Relaxed structures: amorphous Ta77Ti17Nb6 oxide

A learned potential made each cell by melting and quenching, and DFT then relaxed it at 0 K.

A cell of the glass, with its volume free (Nb2O70Ta22Ti5), relaxed in r2SCAN+rVV10:
99
Lattice="11.0109 0 0 0 11.0109 0 0 0 11.0109" pbc="T T T"
O 4.286 4.39 0.071
Ta 2.292 4.664 0.094
O 0.247 10.776 0.204
O 2.867 0.155 0.619
O 0.466 4.824 0.742
O 6.031 2.177 0.789
Ta 5.785 5.793 0.852
Ta 8.05 8.122 0.862
O 2.269 2.721 0.959
O 8.729 3.748 1.014
Ti 6.679 10.904 1.167
Ta 4.159 1.589 1.297
Ti 0.39 8.996 1.341
Ta 1.109 1.038 1.364
O 4.3 6.905 1.385
O 10.713 2.172 1.658
O 9.689 8.549 1.669
O 7.916 1.021 1.831
O 7.266 6.718 1.834
O 5.154 0.207 2.145
Ta 10.321 4.091 2.066
O 6.25 4.464 2.069
O 2.678 5.121 2.146
Nb 7.423 2.894 2.173
O 1.482 7.814 2.229
O 7.107 9.376 2.281
O 4.301 2.916 2.601
O 0.792 10.499 2.559
Ta 3.279 7.607 2.845
O 2.428 1.339 2.928
O 10.081 5.913 2.882
O 3.177 9.493 3.112
Nb 2.594 3.597 3.208
O 0.708 3.692 3.409
O 8.85 3.651 3.436
O 5.134 7.972 3.567
O 6.701 2.599 3.925
O 8.527 8.135 4.199
Ta 6.65 8.757 4.18
Ta 2.098 10.709 4.157
Ta 9.59 6.633 4.496
O 2.873 6.861 4.541
O 0.665 0.859 4.829
O 3.294 3.968 4.878
O 8.942 1.881 5.182
Ta 7.832 3.488 5.185
O 1.407 9.272 5.223
O 3.503 0.201 5.32
O 8.623 5.317 5.33
O 6.236 10.228 5.253
O 0.1 6.802 5.565
O 6.543 7.454 5.649
O 6.14 4.514 5.785
Ti 1.738 7.601 5.768
O 9.56 10.188 5.978
Ta 10.292 0.975 6.074
O 5.371 1.988 6.147
Ti 5.003 0.278 6.279
Ta 4.383 3.695 6.467
O 4.261 5.5 7.05
Ta 6.061 6.288 6.994
O 2.737 2.798 7.136
O 10.693 2.804 7.095
O 8.009 3.247 7.079
O 2.391 7.714 7.425
O 0.656 0.59 7.513
O 8.997 7.892 7.498
Ta 8.749 9.774 7.66
O 8.945 0.824 7.762
O 7.568 5.871 7.996
O 4.343 11.009 7.998
Ta 1.26 2.51 8.228
O 5.459 7.651 8.166
O 6.933 9.807 8.203
O 5.135 3.438 8.288
Ta 8.988 2.695 8.589
O 0.209 6.867 8.674
Ta 9.352 6.393 8.767
O 9.583 4.51 8.992
O 1.783 9.847 9.132
O 9.965 9.761 9.081
Ti 0.231 0.028 9.307
Ta 1.819 7.802 9.279
O 1.964 1.206 9.478
O 10.575 1.881 9.522
O 1.68 3.904 9.463
O 7.431 2.405 9.613
Ta 5.808 8.921 9.571
Ta 3.451 10.889 9.693
O 3.817 8.862 9.766
Ta 5.698 3.196 10.002
O 2.565 6.346 10.247
O 4.242 1.818 10.275
O 6.556 4.894 10.365
O 8.906 7.106 10.411
O 5.3 10.579 10.562
O 6.276 7.522 10.746
O 0.746 8.249 10.787
O 7.52 9.67 10.822

A cell of the glass, with its volume free (Nb2O70Ta22Ti5), relaxed in r2SCAN+rVV10:
99
Lattice="10.9723 0 0 0 10.9723 0 0 0 10.9723" pbc="T T T"
O 1.896 4.821 0.087
O 6.234 8.745 0.141
O 7.925 0.118 0.237
Ti 0.365 1.459 0.217
Ta 4.973 7.152 0.289
Ta 7.164 1.985 0.4
O 2.137 0.773 0.484
O 3.704 3.009 0.648
O 10.758 3.117 0.664
O 7.16 3.802 0.875
Ta 2.848 9.896 0.916
O 6.493 6.41 1.018
O 9.131 8.358 0.982
Ti 0.035 4.859 1.059
O 0.464 6.822 1.187
Ti 3.043 4.466 1.42
O 9.346 5.446 1.488
O 3.864 6.076 1.451
O 10.538 0.625 1.637
O 4.176 8.597 1.668
O 1.261 9.67 1.957
Ta 7.398 5.15 2.248
O 7.195 1.512 2.314
Ti 9.693 7.188 2.332
O 1.541 4.338 2.633
O 3.56 10.825 2.558
O 8.141 6.811 3.116
Ta 0.049 10.514 3.104
O 4.172 2.408 3.239
O 5.892 4.554 3.168
O 6.243 10.054 3.217
O 9.031 10.252 3.23
O 8.506 4.051 3.403
O 10.651 8.476 3.404
Ta 4.614 9.286 3.533
O 1.285 0.914 3.654
Ta 7.699 0.395 3.756
O 0.114 6.151 3.846
Ta 3.124 1.056 4.214
O 2.644 8.007 4.256
O 9.047 1.51 4.571
Ta 4.972 3.54 4.603
Ta 1.247 4.534 4.559
O 4.133 5.316 4.678
O 5.171 7.862 4.692
Ta 0.811 7.705 4.785
O 3.921 10.381 4.892
O 6.744 3.001 5.031
O 2.58 3.2 4.975
Ta 8.678 3.334 5.105
O 10.715 3.675 5.089
O 0.693 9.803 5.129
O 4.462 1.735 5.587
O 1.885 6.061 5.637
Ta 3.811 6.916 5.63
O 7.126 10.848 5.565
O 2.189 0.96 6.124
O 8.583 5.067 6.084
O 10.837 7.502 6.435
O 7.979 8.321 6.634
O 4.646 3.795 6.65
O 3.311 8.391 6.93
Ta 0.737 10.723 6.878
Ta 3.263 2.42 7.046
O 8.528 2.784 7.068
O 4.751 6.279 7.195
Ta 7.278 9.997 7.2
O 10.853 1.362 7.255
O 10.047 9.868 7.309
O 1.816 3.67 7.428
Ta 9.55 7.992 7.743
O 5.503 9.926 7.742
Ti 8.622 4.651 7.802
O 7.998 0.474 8.167
O 3.622 0.983 8.316
O 1.81 10.054 8.252
O 6.865 4.525 8.421
Ta 5.067 4.824 8.35
O 9.034 6.303 8.423
Nb 3.753 9.472 8.399
Ta 9.369 1.723 8.485
O 10.283 3.677 8.531
O 3.963 3.294 8.918
O 1.773 6.02 8.872
O 8.157 9.003 9.011
Nb 1.073 4.19 9.131
O 10.716 8.143 9.37
O 4.318 8.16 9.519
O 10.475 0.767 9.799
O 1.698 2.492 9.821
O 8.367 2.439 9.972
O 4.83 5.73 9.983
Ta 3.581 1.659 10.224
O 10.734 5.401 10.223
Ta 0.924 7.071 10.278
O 3.883 10.598 10.36
O 5.541 1.652 10.546
O 2.187 8.439 10.807
Ta 7.943 9.296 10.862

A cell of the glass, with its volume free (NbO70Ta23Ti5), relaxed in r2SCAN+rVV10:
99
Lattice="11.2362 0 0 0 11.2362 0 0 0 11.2362" pbc="T T T"
O 9.804 6.021 0.231
Ta 0.05 7.079 0.337
O 3.478 2.251 0.366
O 8.073 10.6 0.719
O 6.117 1.217 0.965
O 5.447 3.965 0.955
Ta 6.1 10.605 0.993
O 7.235 6.092 1.28
O 1.548 0.236 1.386
Ta 10.917 0.28 1.732
O 7.85 3.387 1.677
O 9.848 1.788 1.805
O 4.272 10.46 1.828
Ta 3.846 3.235 1.976
O 0.086 3.73 2.04
O 2.589 4.585 2.043
O 0.553 7.066 2.215
O 10.261 9.731 2.37
Ta 6.511 4.791 2.534
O 6.691 9.52 2.56
Ta 9.516 3.481 2.788
Ti 0.893 5.164 2.8
Ta 2.806 11.056 2.792
O 3.263 1.681 2.908
O 5.634 6.318 3.329
O 1.704 9.416 3.252
O 5.109 3.718 3.361
O 10.251 5.261 3.435
O 0.34 0.638 3.614
O 9.269 7.876 3.613
Ta 8.257 9.566 3.566
Ta 0.046 8.649 3.738
O 8.799 0.102 3.781
O 8.008 4.654 3.762
O 9.733 2.537 4.406
O 1.551 5.168 4.45
Ti 9.121 6.144 4.723
O 3.389 11.021 4.685
Ta 10.257 0.776 4.996
Ta 5.532 6.875 5.141
O 4.574 8.497 5.102
O 10.739 9.897 5.065
O 7.455 6.687 5.2
O 11.145 7.327 5.153
O 2.66 2.697 5.335
O 7.593 9.451 5.281
Ti 2.734 4.484 5.607
O 4.293 5.529 5.616
O 5.305 2.186 5.736
Ti 3.679 1.349 5.948
O 9.706 5.316 6.24
O 1.895 8.668 6.221
O 0.247 1.262 6.342
Ta 3.524 9.643 6.268
O 8.98 0.256 6.583
O 4.892 11.013 6.755
Ta 0.132 8.23 6.938
O 2.43 0.025 6.96
O 7.658 2.513 6.966
Ti 8.26 9.751 7.037
O 5.86 7.13 7.094
O 9.465 8.423 7.091
O 1.945 4.721 7.16
Ta 5.875 2.54 7.504
O 3.884 2.152 7.74
O 5.694 4.431 7.825
Ta 0.815 0.426 7.985
O 0.337 6.749 8.016
O 4.063 9.091 8.026
O 6.832 9.289 7.999
Ta 9.944 5.025 8.113
O 0.357 9.828 8.076
O 6.582 0.778 8.306
Ta 8.635 1.468 8.34
O 9.227 3.383 8.405
Nb 5.193 6.131 8.43
O 3.39 6.521 8.596
Ta 5.385 10.392 8.612
O 10.462 1.194 8.668
Ta 1.889 5.302 9.007
O 8.783 6.159 8.958
O 8.757 10.579 8.95
O 0.183 4.492 9.211
O 1.742 1.372 9.34
O 4.155 0.254 9.617
O 2.992 3.985 9.637
Ta 3.483 2.018 9.744
O 5.506 2.639 9.72
O 6.094 6.641 9.963
O 8.102 1.733 10.189
O 7.578 4.398 10.461
O 5.855 9.886 10.547
Ta 9.185 9.889 10.619
Ta 7.86 6.335 10.748
O 1.479 6.372 10.654
O 8.262 8.207 10.744
O 10.798 8.654 10.8
Ta 6.856 2.815 11.108
O 10.563 11.118 11.151

A cell of the glass, with its volume free (Nb2O70Ta22Ti5), relaxed in r2SCAN+rVV10:
99
Lattice="11.1328 0 0 0 11.1328 0 0 0 11.1328" pbc="T T T"
O 3.107 9.723 0.021
O 0.2 2.977 0.073
Ti 9.361 5.084 0.456
Ta 6.332 6.012 0.543
O 10.722 6.324 0.478
O 8.307 6.628 0.585
O 5.62 7.793 0.705
Ti 1.322 10.453 0.859
O 5.164 1.913 0.954
O 2.48 3.706 0.953
O 7.348 4.226 0.971
Ta 9.881 7.959 0.996
Ta 3.297 5.391 1.128
O 2.907 7.262 1.109
O 0.368 8.891 1.14
O 2.416 0.952 1.258
Nb 7.05 2.407 1.436
O 8.871 1.789 1.494
O 11.112 0.356 1.564
Ta 4.176 8.664 1.552
Ta 10.688 2.17 1.674
O 4.992 10.44 1.949
O 5.115 5.156 1.97
O 9.816 4.208 2.088
O 2.501 9.777 2.418
Ta 3.735 0.608 2.499
O 6.883 6.503 2.788
O 9.284 7.874 2.753
O 6.728 2.276 3.158
O 3.206 5.452 3.221
O 4.539 7.904 3.227
O 4.239 2.125 3.419
O 0.149 2.63 3.388
Ta 5.113 6.021 3.778
Ti 10.313 4.194 3.901
O 0.561 5.324 3.959
Ta 8.086 7.153 4.166
O 1.842 7.536 4.235
Ta 1.901 9.32 4.296
O 3.148 11.101 4.307
O 0.062 9.814 4.434
O 5.555 4.334 4.59
O 9.007 3.08 4.73
Ti 5.45 2.552 4.775
Ti 2.131 5.644 4.826
O 9.226 5.828 4.76
O 8.292 8.815 5.055
O 6.421 6.777 5.199
O 3.993 6.312 5.465
O 9.078 0.195 5.609
O 6.826 1.733 5.718
O 2.181 3.972 5.653
Ta 9.899 9.653 5.782
O 2.474 9.53 6.042
O 4.266 1.889 6.059
Ta 8.62 1.988 6.141
O 1.676 1.394 6.21
Ta 3.317 0.274 6.293
O 10.78 4.2 6.257
O 10.262 7.843 6.419
O 1.374 6.287 6.614
O 5.005 10.474 6.609
Ta 1.077 3.028 6.895
Ta 10.347 6.026 6.884
Ta 5.271 6.487 6.935
O 10.462 1.788 7.178
O 6.055 4.92 7.397
O 10.781 10.217 7.422
O 8.605 5.715 7.531
O 6.267 7.998 7.511
O 8.171 2.964 7.718
O 3.746 6.452 8.093
Ta 5.932 9.785 8.119
O 2.503 11.083 8.101
O 7.756 10.552 8.179
O 1.934 4.195 8.275
Ta 1.889 6.237 8.489
Ta 11.126 0.531 8.59
O 11.017 6.018 8.615
Nb 7.611 4.51 8.67
O 4.246 8.999 8.788
O 1.066 2.14 8.863
O 5.191 0.4 8.987
O 1.617 8.062 9.047
Ta 2.616 9.611 9.317
O 9.648 0.591 9.648
O 6.279 3.197 9.554
O 6.815 5.845 9.846
O 3.46 2.505 9.935
O 9.055 4.348 9.982
O 6.495 9.525 10.038
Ta 5.224 1.837 10.123
Ta 7.995 10.62 10.115
O 0.976 10.698 10.125
Ta 1.848 3.443 10.226
O 2.043 5.397 10.35
O 7.106 0.968 10.925
O 4.606 5.42 10.888
O 9.029 9.33 11.08

A cell of the glass, with its volume free (Nb2O70Ta22Ti5), relaxed in r2SCAN+rVV10:
99
Lattice="11.1322 0 0 0 11.1322 0 0 0 11.1322" pbc="T T T"
Ta 7.73 8.609 0.04
O 0.271 1.573 0.146
O 9.321 7.287 0.198
O 5.673 0.491 0.303
Ta 9.977 0.436 0.443
O 3.668 6.753 0.582
O 3.175 10.685 0.596
Ta 8.279 5.675 0.849
O 8.132 10.314 0.757
O 6.966 7.008 0.921
O 8.559 1.696 1.002
Ta 0.147 6.989 1.108
Ta 6.984 0.886 1.583
O 10.003 5.565 1.897
O 2.468 4.324 2.129
O 5.069 5.004 2.258
Ta 3.419 6.021 2.298
O 1.558 6.734 2.277
O 10.644 8.417 2.283
O 10.292 0.073 2.401
O 6.283 2.424 2.386
Ta 3.007 10.911 2.447
O 7.739 4.868 2.48
O 2.223 1.532 2.593
O 4.486 9.636 2.688
O 1.689 9.834 3.129
O 7.015 10.991 3.175
Ta 6.207 4.082 3.448
Ta 1.974 3.217 3.525
O 0.084 3.389 3.531
Ti 9.726 4.544 3.544
Ta 10.881 9.827 3.485
O 4.006 7.014 3.743
O 4.179 0.488 3.913
O 4.103 3.274 3.955
O 6.425 8.312 4.086
Ta 5.651 10.028 4.136
O 8.281 3.734 4.453
O 6.039 5.521 4.735
O 10.181 5.699 4.727
O 9.658 9.207 4.725
O 2.175 4.764 4.816
O 6.18 2.86 5.116
Ta 4.516 1.9 5.205
O 2.293 1.926 5.262
Ta 5.327 7.195 5.287
O 0.484 10.545 5.394
O 5.816 0.342 5.632
O 4.908 9.261 5.831
O 8.603 1.693 6.3
Ta 7.766 3.401 6.332
O 0.923 6.947 6.253
O 3.79 6.75 6.365
Ta 1.503 0.658 6.467
Ta 2.288 5.596 6.472
Ti 10.253 9.277 6.556
Nb 10.365 6.057 6.747
O 9.047 4.661 6.793
O 6.518 7.329 6.81
O 9.45 7.66 6.807
O 3.044 10.771 6.783
O 4.536 1.85 7.102
O 9.003 10.303 7.229
O 6.362 4.341 7.284
O 0.713 4.614 7.251
Ta 4.964 10.814 7.335
O 3.407 4.213 7.387
O 11.056 1.103 7.563
O 2.163 1.79 7.94
Nb 8.508 0.82 8.006
O 0.339 9.248 8.037
O 6.75 0.341 8.109
O 7.906 2.792 8.44
Ti 3.602 2.927 8.531
Ti 6.361 7.613 8.535
O 5.297 9.388 8.551
O 10.357 6.081 8.724
O 2.096 6.09 8.809
O 4.278 0.485 9.084
O 4.678 6.958 9.116
Ta 6.75 4.163 9.152
O 7.049 6.049 9.221
Ta 0.685 1.799 9.303
O 10.575 3.284 9.309
Ta 0.509 4.847 9.325
O 7.793 8.63 9.346
O 1.438 0.042 9.634
O 5.074 3.489 9.627
O 9.469 0.769 9.671
O 1.996 3.325 9.666
O 3.012 9.075 9.721
Ti 0.885 9.496 9.726
Ta 3.09 7.196 9.972
Ta 4.556 10.327 10.409
O 7.868 4.276 10.838
O 1.181 7.853 10.843
O 10.643 9.889 10.929
O 0.525 5.399 11.113
O 5.825 9.039 11.057

A cell of the glass, with its volume free (NbO70Ta23Ti5), relaxed in r2SCAN+rVV10:
99
Lattice="11.1037 0 0 0 11.1037 0 0 0 11.1037" pbc="T T T"
O 5.726 6.852 0.159
O 0.893 5.066 0.333
O 5.735 9.815 0.411
Ta 5.429 4.95 0.529
O 4.12 0.82 0.58
O 10.75 9.428 0.629
O 9.053 3.49 0.667
O 10.324 6.95 0.705
O 0.157 2.178 0.855
O 2.452 9.869 0.857
O 8.958 0.44 1.07
O 4.357 3.452 1.229
O 7.687 8.316 1.459
Ta 4.178 10.178 1.487
Ta 8.974 9.701 1.57
O 6.894 4.728 1.717
O 1.456 7.561 1.745
Ta 0.991 9.376 2.026
O 4.263 8.349 2.126
Ta 0.438 5.932 2.154
O 0.857 0.239 2.45
Ta 8.481 3.898 2.402
Ti 0.642 2.162 2.525
O 9.829 5.263 2.48
O 1.498 4.299 2.638
O 4.144 5.59 2.553
O 7.494 2.193 2.704
Ta 3.444 3.734 2.856
O 2.59 1.996 2.97
O 10.235 9.203 2.998
O 7.947 10.28 3.214
O 4.008 10.871 3.21
O 10.079 2.686 3.261
O 6.49 6.916 3.428
Ta 4.628 7.257 3.572
O 0.474 6.73 3.903
O 1.712 9.432 3.909
Ti 2.163 0.297 4.054
Ta 7.722 0.965 4.071
O 4.909 3.317 4.05
O 8.054 4.674 4.269
O 8.758 7.582 4.552
O 9.53 0.246 4.737
O 0.806 1.448 4.68
O 3.058 7.038 4.659
O 5.031 8.81 4.681
O 6.095 0.589 4.838
Ta 7.487 6.269 4.915
Ta 9.355 9.385 4.888
O 2.784 4.029 5.024
Ti 4.736 10.488 5.229
O 8.343 2.296 5.318
Ta 1.404 7.718 5.299
Nb 10.251 2.208 5.363
O 5.51 5.806 5.372
O 3.105 0.189 5.561
O 10.994 3.938 5.705
O 10.897 8.884 5.722
Ta 4.751 4.163 5.76
O 8.048 9.554 6.292
Ta 1.592 4.386 6.494
O 1.09 6.252 6.464
O 2.272 8.686 6.788
O 5.823 3.234 6.916
O 7.686 6.328 6.885
O 5.239 10.218 6.966
O 10.279 1.555 7.109
O 3.549 4.885 7.143
O 1.507 2.759 7.424
Ti 6.88 10.148 7.584
O 7.285 0.854 7.721
O 1.223 10.86 7.938
O 7.991 3.984 8.223
O 5.447 6.188 8.417
Ta 0.52 1.351 8.471
Ti 2.017 9.2 8.464
Ta 6.84 2.441 8.571
O 1.713 5.04 8.634
Ta 7.267 5.698 8.61
Ta 3.574 5.963 8.843
O 6.624 9.098 9.038
O 5.063 1.955 9.145
O 3.02 7.662 9.153
O 10.272 6.106 9.255
O 0.419 8.534 9.272
O 3.411 10.356 9.26
O 10.583 3.042 9.496
O 10.436 0.561 9.765
O 2.019 1.773 9.774
Ta 0.264 4.727 9.782
O 8.058 6.953 9.82
Ta 3.66 0.953 9.905
O 7.869 1.901 10.052
O 6.361 4.39 10.087
Ta 10.058 7.865 10.264
O 3.779 5.189 10.475
O 8.671 9.242 10.597
Ta 6.782 8.376 10.838
Ta 9.566 1.769 10.955
